Relaxed structures from a DFT study of Re on Ir's site at the 1/2⟨110⟩ 60° dislocation in Ir (Fm-3m)

They can include metastable forms and reference structures, such as a clean host or a free molecule. Learned potentials proposed many of the starting structures, and made any amorphous part.

The defect in the dipole's cell (Ir629Re), relaxed in PBEsol with the first 429 atoms held:
630
Lattice="41.2196 0 -0.6772 1.2199 26.5685 0.7014 0 0 8.1259" pbc="T T T"
Ir 34.02 0.874 -0.262
Ir 29.19 1.041 -0.292
Ir 24.336 1.26 -0.314
Ir 38.848 0.854 -0.192
Ir 35.643 3.057 -0.193
Ir 30.854 3.17 -0.224
Ir 26.027 3.374 -0.24
Ir 32.51 5.323 -0.163
Ir 27.737 5.492 -0.171
Ir 22.82 5.698 -0.175
Ir 40.429 3.069 -0.131
Ir 37.247 5.254 -0.142
Ir 34.148 7.5 -0.118
Ir 38.822 7.468 -0.115
Ir 29.502 7.641 -0.119
Ir 24.94 7.872 -0.109
Ir 20.484 8.04 -0.073
Ir 35.735 9.694 -0.085
Ir 40.367 9.702 -0.11
Ir 31.114 9.81 -0.072
Ir 26.536 10.019 -0.053
Ir 37.292 11.902 -0.063
Ir 38.824 14.131 -0.053
Ir 40.341 16.377 -0.074
Ir 41.806 18.627 -0.056
Ir 16.011 7.983 0.024
Ir 32.693 11.983 -0.032
Ir 28.119 12.183 -0.007
Ir 34.266 14.157 0.003
Ir 29.71 14.351 0.036
Ir 35.823 16.353 0.028
Ir 31.289 16.51 0.081
Ir 37.31 18.581 0.092
Ir 32.864 18.65 0.14
Ir 28.342 18.902 0.157
Ir 35.217 20.875 0.216
Ir 30.177 21.048 0.21
Ir 11.497 7.925 0.259
Ir 40.238 20.882 0.269
Ir 36.831 23.016 0.337
Ir 31.897 23.159 0.285
Ir 27.056 23.379 0.269
Ir 28.732 25.497 0.338
Ir 8.376 9.992 0.387
Ir 5.27 12.09 0.448
Ir 6.76 14.384 0.36
Ir 3.665 16.476 0.445
Ir 38.463 25.213 0.425
Ir 33.594 25.281 0.363
Ir 2.274 7.549 0.544
Ir 6.922 7.704 0.468
Ir 3.773 9.811 0.503
Ir 2.172 14.21 0.516
Ir 41.779 23.073 0.463
Ir 2.463 0.949 0.604
Ir 3.997 3.19 0.607
Ir 0.762 5.301 0.563
Ir 5.506 5.436 0.586
Ir 0.671 11.952 0.553
Ir 7.292 1.122 0.678
Ir 8.803 3.365 0.669
Ir 10.305 5.602 0.677
Ir 13.699 3.519 0.879
Ir 21.9 1.357 1.022
Ir 18.641 3.585 1.041
Ir 36.431 0.846 1.119
Ir 31.609 0.943 1.074
Ir 26.766 1.15 1.052
Ir 33.252 3.097 1.143
Ir 28.447 3.265 1.122
Ir 23.597 3.489 1.104
Ir 15.245 5.711 1.092
Ir 38.034 3.048 1.187
Ir 34.88 5.274 1.2
Ir 39.614 5.263 1.228
Ir 30.131 5.398 1.186
Ir 25.317 5.599 1.183
Ir 20.22 5.746 1.175
Ir 36.484 7.469 1.239
Ir 41.159 7.496 1.235
Ir 31.819 7.558 1.235
Ir 27.206 7.746 1.238
Ir 18.258 8.008 1.315
Ir 22.705 7.995 1.259
Ir 33.421 9.737 1.276
Ir 38.051 9.682 1.26
Ir 28.818 9.905 1.289
Ir 24.265 10.141 1.319
Ir 34.992 11.925 1.309
Ir 39.591 11.913 1.266
Ir 30.401 12.073 1.334
Ir 36.546 14.123 1.334
Ir 41.104 14.159 1.255
Ir 38.084 16.353 1.338
Ir 3.972 20.985 1.343
Ir 2.131 25.277 1.271
Ir 25.842 12.299 1.363
Ir 31.987 14.239 1.375
Ir 27.432 14.466 1.405
Ir 33.558 16.403 1.414
Ir 39.549 18.618 1.397
Ir 5.482 23.209 1.39
Ir 6.988 25.452 1.382
Ir 13.752 7.978 1.495
Ir 29.015 16.632 1.451
Ir 35.088 18.574 1.476
Ir 30.62 18.785 1.506
Ir 32.638 20.94 1.566
Ir 37.769 20.859 1.583
Ir 27.77 21.151 1.564
Ir 29.471 23.274 1.63
Ir 9.222 7.81 1.74
Ir 10.664 10.097 1.656
Ir 7.565 12.187 1.735
Ir 5.95 16.577 1.71
Ir 39.316 23.04 1.737
Ir 34.341 23.053 1.656
Ir 36.027 25.218 1.743
Ir 31.159 25.386 1.703
Ir 26.309 25.604 1.682
Ir 6.079 9.893 1.807
Ir 4.466 14.286 1.794
Ir 40.907 25.24 1.843
Ir 0.049 0.886 1.904
Ir 1.602 3.119 1.934
Ir 3.131 5.362 1.928
Ir 4.603 7.618 1.871
Ir 1.461 9.747 1.895
Ir 2.972 12.011 1.86
Ir 1.386 16.41 1.887
Ir 2.84 18.652 1.851
Ir 4.875 1.031 1.997
Ir 6.399 3.274 1.99
Ir 7.892 5.521 1.958
Ir 11.224 3.461 2.081
Ir 16.165 3.555 2.34
Ir 12.782 5.647 2.277
Ir 34.02 0.874 2.447
Ir 29.19 1.041 2.416
Ir 24.336 1.26 2.395
Ir 21.138 3.581 2.435
Ir 1.477 20.935 2.418
Ir 38.848 0.854 2.517
Ir 35.643 3.057 2.515
Ir 30.854 3.17 2.485
Ir 26.027 3.374 2.469
Ir 32.51 5.323 2.546
Ir 27.737 5.492 2.538
Ir 17.706 5.741 2.507
Ir 22.82 5.698 2.534
Ir 40.429 3.069 2.577
Ir 37.247 5.254 2.567
Ir 34.148 7.5 2.59
Ir 38.822 7.468 2.594
Ir 29.502 7.641 2.589
Ir 24.94 7.872 2.6
Ir 20.484 8.04 2.636
Ir 35.735 9.694 2.624
Ir 40.367 9.702 2.598
Ir 31.114 9.81 2.636
Ir 37.292 11.902 2.645
Ir 40.341 16.377 2.635
Ir 16.011 7.983 2.732
Ir 26.536 10.019 2.656
Ir 32.693 11.983 2.677
Ir 28.119 12.183 2.702
Ir 38.824 14.131 2.655
Ir 34.266 14.157 2.712
Ir 29.71 14.351 2.745
Ir 35.823 16.353 2.737
Ir 41.806 18.627 2.653
Ir 3.046 23.114 2.665
Ir 4.559 25.355 2.693
Ir 31.289 16.51 2.79
Ir 37.31 18.581 2.8
Ir 32.864 18.65 2.849
Ir 28.342 18.902 2.866
Ir 35.217 20.875 2.925
Ir 30.177 21.048 2.919
Ir 11.497 7.925 2.968
Ir 40.238 20.882 2.977
Ir 36.831 23.016 3.045
Ir 31.897 23.159 2.993
Ir 27.056 23.379 2.977
Ir 28.732 25.497 3.046
Ir 8.376 9.992 3.096
Ir 6.76 14.384 3.069
Ir 5.106 18.754 3.079
Ir 38.463 25.213 3.134
Ir 33.594 25.281 3.072
Ir 6.922 7.704 3.177
Ir 3.773 9.811 3.212
Ir 5.27 12.09 3.156
Ir 2.172 14.21 3.225
Ir 3.665 16.476 3.154
Ir 41.779 23.073 3.171
Ir 2.463 0.949 3.312
Ir 3.997 3.19 3.316
Ir 0.762 5.301 3.272
Ir 5.506 5.436 3.295
Ir 2.274 7.549 3.253
Ir 0.671 11.952 3.262
Ir 7.292 1.122 3.386
Ir 8.803 3.365 3.377
Ir 10.305 5.602 3.386
Ir 13.699 3.519 3.587
Ir 21.9 1.357 3.731
Ir 18.641 3.585 3.749
Ir 36.431 0.846 3.828
Ir 31.609 0.943 3.783
Ir 26.766 1.15 3.761
Ir 28.447 3.265 3.831
Ir 23.597 3.489 3.813
Ir 15.245 5.711 3.801
Ir 38.034 3.048 3.895
Ir 33.252 3.097 3.852
Ir 34.88 5.274 3.908
Ir 39.614 5.263 3.937
Ir 30.131 5.398 3.894
Ir 25.317 5.599 3.892
Ir 20.22 5.746 3.883
Ir 36.484 7.469 3.947
Ir 41.159 7.496 3.944
Ir 31.819 7.558 3.943
Ir 27.206 7.746 3.947
Ir 18.258 8.008 4.023
Ir 22.705 7.995 3.968
Ir 33.421 9.737 3.985
Ir 38.051 9.682 3.968
Ir 28.818 9.905 3.998
Ir 24.265 10.141 4.028
Ir 34.992 11.925 4.018
Ir 39.591 11.913 3.974
Ir 30.401 12.073 4.043
Ir 36.546 14.123 4.043
Ir 41.104 14.159 3.963
Ir 38.084 16.353 4.047
Ir 2.131 25.277 3.98
Ir 25.842 12.299 4.071
Ir 31.987 14.239 4.084
Ir 27.432 14.466 4.114
Ir 33.558 16.403 4.122
Ir 39.549 18.618 4.106
Ir 3.972 20.985 4.051
Ir 5.482 23.209 4.098
Ir 6.988 25.452 4.091
Ir 13.752 7.978 4.203
Ir 29.015 16.632 4.16
Ir 35.088 18.574 4.184
Ir 30.62 18.785 4.215
Ir 32.638 20.94 4.275
Ir 37.769 20.859 4.292
Ir 27.77 21.151 4.273
Ir 29.471 23.274 4.339
Ir 9.222 7.81 4.449
Ir 10.664 10.097 4.365
Ir 7.565 12.187 4.444
Ir 5.95 16.577 4.419
Ir 39.316 23.04 4.446
Ir 34.341 23.053 4.365
Ir 31.159 25.386 4.411
Ir 26.309 25.604 4.39
Ir 6.079 9.893 4.516
Ir 4.466 14.286 4.503
Ir 36.027 25.218 4.452
Ir 0.049 0.886 4.613
Ir 1.602 3.119 4.642
Ir 3.131 5.362 4.637
Ir 4.603 7.618 4.579
Ir 1.461 9.747 4.604
Ir 2.972 12.011 4.569
Ir 1.386 16.41 4.595
Ir 2.84 18.652 4.56
Ir 40.907 25.24 4.552
Ir 4.875 1.031 4.705
Ir 6.399 3.274 4.699
Ir 7.892 5.521 4.667
Ir 11.224 3.461 4.79
Ir 16.165 3.555 5.048
Ir 12.782 5.647 4.985
Ir 29.19 1.041 5.125
Ir 24.336 1.26 5.103
Ir 21.138 3.581 5.144
Ir 1.477 20.935 5.127
Ir 34.02 0.874 5.156
Ir 38.848 0.854 5.226
Ir 35.643 3.057 5.224
Ir 30.854 3.17 5.194
Ir 26.027 3.374 5.178
Ir 27.737 5.492 5.246
Ir 17.706 5.741 5.216
Ir 22.82 5.698 5.243
Ir 40.429 3.069 5.286
Ir 32.51 5.323 5.254
Ir 37.247 5.254 5.275
Ir 34.148 7.5 5.299
Ir 38.822 7.468 5.302
Ir 29.502 7.641 5.298
Ir 24.94 7.872 5.308
Ir 20.484 8.04 5.344
Ir 35.735 9.694 5.333
Ir 40.367 9.702 5.307
Ir 31.114 9.81 5.345
Ir 40.341 16.377 5.343
Ir 16.011 7.983 5.441
Ir 26.536 10.019 5.365
Ir 37.292 11.902 5.354
Ir 32.693 11.983 5.385
Ir 28.119 12.183 5.411
Ir 38.824 14.131 5.364
Ir 34.266 14.157 5.42
Ir 35.823 16.353 5.446
Ir 41.806 18.627 5.361
Ir 3.046 23.114 5.374
Ir 4.559 25.355 5.402
Ir 29.71 14.351 5.454
Ir 31.289 16.51 5.499
Ir 37.31 18.581 5.509
Ir 32.864 18.65 5.557
Ir 28.342 18.902 5.574
Ir 35.217 20.875 5.634
Ir 30.177 21.048 5.628
Ir 11.497 7.925 5.676
Ir 40.238 20.882 5.686
Ir 31.897 23.159 5.702
Ir 27.056 23.379 5.686
Ir 8.376 9.992 5.804
Ir 6.76 14.384 5.778
Ir 5.106 18.754 5.788
Ir 36.831 23.016 5.754
Ir 38.463 25.213 5.842
Ir 33.594 25.281 5.78
Ir 28.732 25.497 5.755
Ir 6.922 7.704 5.885
Ir 3.773 9.811 5.921
Ir 5.27 12.09 5.865
Ir 2.172 14.21 5.933
Ir 3.665 16.476 5.862
Ir 41.779 23.073 5.88
Ir 2.463 0.949 6.021
Ir 3.997 3.19 6.024
Ir 0.762 5.301 5.981
Ir 5.506 5.436 6.003
Ir 2.274 7.549 5.961
Ir 0.671 11.952 5.971
Ir 7.292 1.122 6.095
Ir 8.803 3.365 6.086
Ir 10.305 5.602 6.094
Ir 13.699 3.519 6.296
Ir 21.9 1.357 6.439
Ir 36.431 0.846 6.537
Ir 31.609 0.943 6.492
Ir 26.766 1.15 6.47
Ir 28.447 3.265 6.539
Ir 23.597 3.489 6.521
Ir 18.641 3.585 6.458
Ir 15.245 5.711 6.509
Ir 38.034 3.048 6.604
Ir 33.252 3.097 6.561
Ir 34.88 5.274 6.617
Ir 39.614 5.263 6.645
Ir 30.131 5.398 6.603
Ir 25.317 5.599 6.6
Ir 20.22 5.746 6.592
Ir 36.484 7.469 6.656
Ir 41.159 7.496 6.652
Ir 31.819 7.558 6.652
Ir 27.206 7.746 6.655
Ir 18.258 8.008 6.732
Ir 22.705 7.995 6.677
Ir 33.421 9.737 6.694
Ir 38.051 9.682 6.677
Ir 28.818 9.905 6.707
Ir 24.265 10.141 6.737
Ir 34.992 11.925 6.726
Ir 39.591 11.913 6.683
Ir 41.104 14.159 6.672
Ir 2.131 25.277 6.689
Ir 30.401 12.073 6.752
Ir 25.842 12.299 6.78
Ir 36.546 14.123 6.752
Ir 31.987 14.239 6.792
Ir 27.432 14.466 6.823
Ir 33.558 16.403 6.831
Ir 38.084 16.353 6.755
Ir 39.549 18.618 6.814
Ir 3.972 20.985 6.76
Ir 5.482 23.209 6.807
Ir 6.988 25.452 6.799
Ir 13.752 7.978 6.912
Ir 29.015 16.632 6.869
Ir 35.088 18.574 6.893
Ir 30.62 18.785 6.923
Ir 32.638 20.94 6.983
Ir 37.769 20.859 7.001
Ir 27.77 21.151 6.981
Ir 29.471 23.274 7.048
Ir 10.664 10.097 7.074
Ir 5.95 16.577 7.128
Ir 34.341 23.053 7.074
Ir 31.159 25.386 7.12
Ir 26.309 25.604 7.099
Ir 9.222 7.81 7.158
Ir 6.079 9.893 7.224
Ir 7.565 12.187 7.153
Ir 4.466 14.286 7.211
Ir 39.316 23.04 7.155
Ir 36.027 25.218 7.16
Ir 0.049 0.886 7.322
Ir 3.131 5.362 7.346
Ir 4.603 7.618 7.288
Ir 1.461 9.747 7.313
Ir 2.972 12.011 7.277
Ir 1.386 16.41 7.304
Ir 2.84 18.652 7.269
Ir 40.907 25.24 7.261
Ir 4.875 1.031 7.414
Ir 1.602 3.119 7.351
Ir 6.399 3.274 7.407
Ir 7.892 5.521 7.376
Ir 11.224 3.461 7.498
Ir 12.782 5.647 7.694
Ir 16.165 3.555 7.757
Ir 1.477 20.935 7.836
Ir 21.138 3.581 7.852
Ir 17.706 5.741 7.925
Ir 3.046 23.114 8.083
Ir 4.559 25.355 8.11
Ir 5.106 18.754 8.497
Ir 21.998 10.229 -0.011
Ir 23.564 12.403 0.024
Ir 17.474 10.244 0.074
Ir 19.006 12.481 0.069
Ir 25.146 14.57 0.064
Ir 15.954 14.686 0.139
Ir 20.552 14.696 0.09
Ir 26.728 16.74 0.107
Ir 22.118 16.889 0.12
Ir 12.946 10.178 0.213
Ir 14.444 12.432 0.158
Ir 11.351 14.571 0.23
Ir 23.718 19.074 0.158
Ir 25.383 21.242 0.206
Ir 9.859 12.287 0.304
Ir 23.893 25.695 0.313
Ir 12.147 1.303 0.774
Ir 17.028 1.387 0.948
Ir 19.732 10.261 1.379
Ir 21.285 12.469 1.398
Ir 22.851 14.65 1.431
Ir 15.215 10.219 1.49
Ir 16.726 12.467 1.461
Ir 13.653 14.638 1.534
Ir 18.255 14.693 1.458
Ir 24.428 16.827 1.469
Ir 15.171 16.891 1.508
Ir 19.8 16.923 1.48
Ir 12.027 19.035 1.529
Ir 26.036 19.001 1.512
Ir 16.707 19.134 1.541
Ir 21.394 19.122 1.504
Ir 8.788 21.142 1.481
Ir 13.54 21.284 1.503
Ir 18.273 21.354 1.526
Ir 10.29 23.388 1.457
Ir 15.075 23.534 1.506
Ir 11.819 25.63 1.455
Ir 12.154 12.373 1.58
Ir 9.053 14.483 1.645
Ir 10.546 16.769 1.584
Ir 7.4 18.868 1.625
Ir 23.007 21.307 1.554
Ir 24.653 23.468 1.613
Ir 19.866 23.556 1.58
Ir 16.653 25.743 1.565
Ir 21.483 25.749 1.647
Ir 9.719 1.218 2.072
Ir 14.584 1.354 2.225
Ir 19.469 1.398 2.348
Ir 21.997 10.23 2.698
Ir 23.564 12.403 2.733
Ir 17.474 10.245 2.784
Ir 19.005 12.483 2.779
Ir 25.146 14.57 2.772
Ir 15.953 14.687 2.849
Ir 20.549 14.697 2.799
Ir 26.727 16.741 2.816
Ir 22.116 16.892 2.828
Ir 6.395 21.055 2.807
Ir 11.168 21.219 2.849
Ir 7.888 23.301 2.781
Ir 12.69 23.463 2.837
Ir 9.407 25.544 2.773
Ir 12.946 10.177 2.921
Ir 14.445 12.432 2.866
Ir 11.35 14.571 2.938
Ir 12.859 16.841 2.898
Ir 17.483 16.937 2.858
Ir 9.71 18.96 2.924
Ir 14.384 19.095 2.879
Ir 19.032 19.143 2.872
Ir 23.716 19.074 2.869
Ir 25.382 21.241 2.915
Ir 15.909 21.32 2.879
Ir 20.636 21.342 2.9
Ir 17.474 23.552 2.905
Ir 14.233 25.701 2.858
Ir 9.858 12.287 3.013
Ir 8.244 16.679 2.994
Ir 22.258 23.529 2.952
Ir 23.894 25.695 3.022
Ir 19.069 25.762 2.969
Ir 12.146 1.305 3.484
Ir 17.028 1.386 3.657
Ir 19.733 10.258 4.088
Ir 21.284 12.469 4.106
Ir 22.851 14.65 4.139
Ir 15.216 10.22 4.199
Ir 16.726 12.47 4.17
Ir 13.645 14.624 4.242
Ir 18.25 14.707 4.173
Ir 24.428 16.827 4.177
Ir 15.18 16.908 4.22
Ir 19.806 16.918 4.19
Ir 12.039 19.035 4.244
Ir 26.038 19.001 4.222
Re 16.707 19.132 4.218
Ir 21.381 19.123 4.22
Ir 8.788 21.142 4.19
Ir 13.532 21.288 4.212
Ir 18.258 21.338 4.237
Ir 10.291 23.388 4.165
Ir 15.082 23.522 4.222
Ir 11.82 25.63 4.163
Ir 12.153 12.371 4.288
Ir 10.548 16.77 4.292
Ir 7.397 18.868 4.335
Ir 23.004 21.306 4.262
Ir 24.652 23.468 4.322
Ir 19.878 23.569 4.289
Ir 16.652 25.741 4.273
Ir 9.054 14.484 4.354
Ir 21.484 25.75 4.356
Ir 9.719 1.218 4.78
Ir 14.583 1.354 4.933
Ir 19.468 1.398 5.056
Ir 21.997 10.23 5.407
Ir 23.564 12.403 5.441
Ir 17.474 10.245 5.491
Ir 19.005 12.483 5.485
Ir 25.146 14.57 5.481
Ir 20.549 14.697 5.508
Ir 26.727 16.741 5.525
Ir 17.483 16.935 5.548
Ir 22.116 16.892 5.537
Ir 6.395 21.055 5.516
Ir 7.888 23.301 5.489
Ir 12.69 23.463 5.546
Ir 9.407 25.544 5.481
Ir 12.946 10.177 5.63
Ir 14.445 12.432 5.576
Ir 11.35 14.571 5.648
Ir 15.953 14.687 5.554
Ir 12.859 16.841 5.603
Ir 9.71 18.96 5.63
Ir 14.384 19.096 5.57
Ir 19.032 19.141 5.563
Ir 23.716 19.074 5.574
Ir 11.168 21.219 5.558
Ir 25.382 21.241 5.623
Ir 15.908 21.32 5.57
Ir 20.635 21.341 5.605
Ir 17.473 23.552 5.61
Ir 14.232 25.701 5.563
Ir 9.858 12.287 5.722
Ir 8.243 16.679 5.702
Ir 22.258 23.529 5.662
Ir 23.894 25.695 5.731
Ir 19.069 25.762 5.679
Ir 12.147 1.303 6.194
Ir 17.029 1.387 6.366
Ir 19.733 10.26 6.797
Ir 21.285 12.469 6.814
Ir 22.851 14.65 6.847
Ir 15.215 10.218 6.908
Ir 16.726 12.467 6.879
Ir 13.653 14.638 6.949
Ir 18.254 14.693 6.888
Ir 24.428 16.827 6.885
Ir 15.17 16.891 6.933
Ir 19.8 16.924 6.9
Ir 26.035 19.001 6.932
Ir 16.708 19.131 6.895
Ir 21.394 19.123 6.934
Ir 8.788 21.142 6.898
Ir 13.54 21.284 6.923
Ir 10.29 23.388 6.873
Ir 15.075 23.534 6.937
Ir 11.819 25.63 6.871
Ir 12.154 12.373 6.996
Ir 10.546 16.768 7.001
Ir 7.399 18.868 7.045
Ir 12.026 19.035 6.959
Ir 23.007 21.307 6.971
Ir 18.273 21.355 6.952
Ir 24.653 23.468 7.031
Ir 19.866 23.556 6.994
Ir 16.652 25.743 6.982
Ir 9.054 14.483 7.063
Ir 21.482 25.749 7.064
Ir 9.717 1.218 7.489
Ir 14.584 1.354 7.642
Ir 19.468 1.397 7.765
Ir 6.393 21.056 8.224
Ir 7.887 23.302 8.198
Ir 9.407 25.544 8.19
Ir 12.858 16.843 8.313
Ir 17.487 16.925 8.266
Ir 9.709 18.96 8.34
Ir 14.374 19.096 8.287
Ir 19.042 19.14 8.281
Ir 11.166 21.221 8.266
Ir 15.904 21.33 8.287
Ir 20.636 21.341 8.316
Ir 12.686 23.464 8.254
Ir 17.472 23.552 8.321
Ir 14.232 25.703 8.274
Ir 8.243 16.679 8.411
Ir 22.258 23.529 8.37
Ir 19.069 25.762 8.387

The defect in the perfect supercell (Ir242Re), relaxed in PBEsol with the first 39 atoms held:
243
Lattice="21.1117 0 1.3543 11.7287 19.9043 1.3543 0 0 8.1259" pbc="T T T"
Ir 7.037 6.635 1.354
Ir 8.601 8.846 1.354
Ir 7.819 4.423 2.709
Ir 9.383 6.635 2.709
Ir 6.255 8.846 2.709
Ir 10.947 8.846 2.709
Ir 17.202 11.058 2.709
Ir 21.894 11.058 2.709
Ir 18.766 13.27 2.709
Ir 20.33 15.481 2.709
Ir 7.037 6.635 4.063
Ir 8.601 8.846 4.063
Ir 19.548 11.058 4.063
Ir 24.239 11.058 4.063
Ir 21.112 13.27 4.063
Ir 7.819 4.423 5.417
Ir 9.383 6.635 5.417
Ir 6.255 8.846 5.417
Ir 10.947 8.846 5.417
Ir 17.202 11.058 5.417
Ir 21.894 11.058 5.417
Ir 18.766 13.27 5.417
Ir 20.33 15.481 5.417
Ir 7.037 6.635 6.772
Ir 8.601 8.846 6.772
Ir 19.548 11.058 6.772
Ir 24.239 11.058 6.772
Ir 21.112 13.27 6.772
Ir 7.819 4.423 8.126
Ir 9.383 6.635 8.126
Ir 6.255 8.846 8.126
Ir 10.947 8.846 8.126
Ir 17.202 11.058 8.126
Ir 21.894 11.058 8.126
Ir 18.766 13.27 8.126
Ir 20.33 15.481 8.126
Ir 19.548 11.058 9.48
Ir 24.239 11.058 9.48
Ir 21.112 13.27 9.48
Ir 16.434 -0.001 1.345
Ir 17.988 2.197 1.345
Ir 2.357 -0.001 1.36
Ir 7.036 0 1.355
Ir 11.727 0 1.353
Ir 3.909 2.212 1.354
Ir 8.601 2.211 1.354
Ir 13.294 2.21 1.354
Ir 5.474 4.424 1.354
Ir 10.165 4.423 1.354
Ir 14.858 4.422 1.354
Ir 11.729 6.635 1.354
Ir 16.42 6.636 1.353
Ir 13.293 8.846 1.354
Ir 10.164 11.057 1.354
Ir 14.856 11.059 1.354
Ir 11.729 13.268 1.353
Ir 13.291 15.482 1.354
Ir 4.695 0 2.709
Ir 9.384 0 2.709
Ir 14.062 0 2.715
Ir 18.767 0 2.677
Ir 1.562 2.209 2.708
Ir 6.256 2.213 2.708
Ir 10.946 2.212 2.708
Ir 15.641 2.209 2.709
Ir 20.33 2.213 2.712
Ir 3.127 4.423 2.708
Ir 12.51 4.424 2.708
Ir 17.197 4.434 2.715
Ir 21.892 4.421 2.707
Ir 4.691 6.635 2.708
Ir 14.074 6.635 2.708
Ir 18.766 6.635 2.708
Ir 23.457 6.634 2.708
Ir 15.639 8.845 2.709
Ir 20.33 8.847 2.709
Ir 25.021 8.847 2.709
Ir 7.819 11.057 2.709
Ir 12.51 11.059 2.71
Ir 26.585 11.057 2.709
Ir 9.382 13.269 2.708
Ir 14.075 13.269 2.708
Ir 23.457 13.269 2.709
Ir 28.149 13.269 2.709
Ir 10.951 15.469 2.716
Ir 15.639 15.481 2.708
Ir 25.021 15.481 2.71
Ir 29.714 15.484 2.707
Ir 12.507 17.695 2.71
Ir 17.203 17.692 2.709
Ir 21.893 17.692 2.708
Ir 26.588 17.695 2.707
Ir 31.272 17.706 2.701
Ir 2.358 0 4.056
Ir 7.037 0 4.062
Ir 11.725 0 4.063
Ir 16.423 0.001 4.062
Ir 21.109 -0.001 4.064
Ir 3.909 2.212 4.063
Ir 8.6 2.212 4.063
Ir 13.293 2.213 4.062
Ir 17.983 2.208 4.062
Ir 5.474 4.424 4.063
Ir 10.165 4.423 4.063
Ir 14.855 4.422 4.063
Ir 19.546 4.42 4.063
Ir 11.728 6.635 4.063
Ir 16.419 6.638 4.063
Ir 21.111 6.635 4.062
Ir 13.292 8.847 4.063
Ir 17.985 8.848 4.063
Ir 22.675 8.847 4.063
Ir 10.164 11.057 4.063
Ir 14.857 11.057 4.063
Ir 11.73 13.267 4.063
Ir 16.421 13.269 4.063
Ir 25.804 13.27 4.063
Ir 13.294 15.481 4.063
Ir 17.984 15.481 4.063
Ir 22.675 15.48 4.063
Ir 27.368 15.483 4.062
Ir 14.856 17.691 4.063
Ir 19.549 17.692 4.063
Ir 24.24 17.692 4.063
Ir 28.93 17.692 4.068
Ir 4.693 0 5.419
Ir 9.385 0 5.417
Ir 14.063 0.001 5.411
Ir 18.765 -0.001 5.449
Ir 1.561 2.209 5.418
Ir 6.256 2.212 5.418
Ir 10.946 2.212 5.418
Ir 15.642 2.209 5.416
Ir 20.331 2.212 5.412
Ir 3.128 4.423 5.416
Ir 12.51 4.423 5.418
Ir 17.198 4.435 5.41
Ir 21.892 4.422 5.418
Ir 4.692 6.635 5.417
Ir 14.074 6.635 5.418
Ir 18.766 6.635 5.418
Ir 23.457 6.634 5.417
Ir 15.639 8.845 5.416
Ir 20.33 8.847 5.417
Ir 25.021 8.847 5.417
Ir 7.819 11.057 5.417
Ir 12.51 11.059 5.417
Ir 26.585 11.058 5.417
Ir 9.383 13.269 5.418
Ir 14.075 13.269 5.418
Ir 23.458 13.27 5.418
Ir 28.149 13.269 5.418
Ir 10.951 15.47 5.411
Ir 15.639 15.48 5.418
Ir 25.021 15.481 5.418
Ir 29.715 15.484 5.417
Ir 12.508 17.695 5.416
Ir 17.203 17.692 5.418
Ir 21.893 17.692 5.418
Ir 26.587 17.695 5.418
Ir 31.277 17.696 5.417
Ir 2.344 0 6.771
Ir 7.037 0 6.772
Ir 11.729 0 6.773
Ir 16.434 0 6.78
Ir 21.098 0 6.78
Ir 3.907 2.211 6.771
Ir 8.601 2.211 6.771
Ir 13.295 2.21 6.771
Ir 17.988 2.199 6.779
Ir 5.473 4.423 6.771
Ir 10.164 4.423 6.772
Ir 14.858 4.422 6.771
Ir 19.547 4.42 6.773
Ir 11.729 6.635 6.772
Ir 16.42 6.636 6.772
Ir 21.111 6.635 6.771
Ir 13.293 8.846 6.772
Ir 17.985 8.847 6.772
Ir 22.676 8.847 6.771
Ir 10.164 11.057 6.772
Ir 14.856 11.059 6.772
Ir 11.729 13.268 6.773
Ir 16.42 13.269 6.772
Ir 25.804 13.27 6.772
Ir 13.291 15.482 6.772
Ir 17.984 15.481 6.772
Ir 22.675 15.48 6.772
Ir 27.368 15.483 6.773
Ir 14.854 17.694 6.772
Ir 19.547 17.693 6.772
Ir 24.239 17.692 6.772
Ir 28.93 17.691 6.768
Ir 4.691 0 8.124
Ir 9.383 0 8.126
Ir 14.076 0 8.126
Re 18.766 0 8.126
Ir 1.561 2.209 8.124
Ir 6.255 2.212 8.125
Ir 10.946 2.212 8.126
Ir 15.635 2.214 8.126
Ir 20.319 2.195 8.125
Ir 3.128 4.423 8.127
Ir 12.511 4.422 8.126
Ir 17.203 4.422 8.126
Ir 21.902 4.435 8.125
Ir 4.692 6.635 8.126
Ir 14.075 6.634 8.126
Ir 18.766 6.633 8.126
Ir 23.458 6.636 8.126
Ir 15.638 8.847 8.126
Ir 20.33 8.847 8.126
Ir 25.02 8.844 8.126
Ir 7.819 11.057 8.126
Ir 12.511 11.057 8.126
Ir 26.585 11.058 8.126
Ir 9.383 13.271 8.126
Ir 14.074 13.271 8.126
Ir 23.457 13.269 8.126
Ir 28.15 13.27 8.126
Ir 10.946 15.482 8.126
Ir 15.638 15.482 8.126
Ir 25.021 15.481 8.125
Ir 29.714 15.484 8.127
Ir 12.514 17.69 8.126
Ir 17.202 17.693 8.126
Ir 21.894 17.692 8.127
Ir 26.587 17.695 8.128
Ir 31.273 17.706 8.135
Ir 21.098 -0.001 9.471
Ir 19.546 4.42 9.479
Ir 21.11 6.634 9.481
Ir 17.985 8.847 9.48
Ir 22.675 8.846 9.48
Ir 16.42 13.27 9.48
Ir 25.802 13.268 9.48
Ir 17.984 15.481 9.48
Ir 22.676 15.481 9.48
Ir 27.358 15.469 9.481
Ir 14.854 17.694 9.481
Ir 19.548 17.693 9.48
Ir 24.241 17.693 9.481
Ir 28.942 17.708 9.48
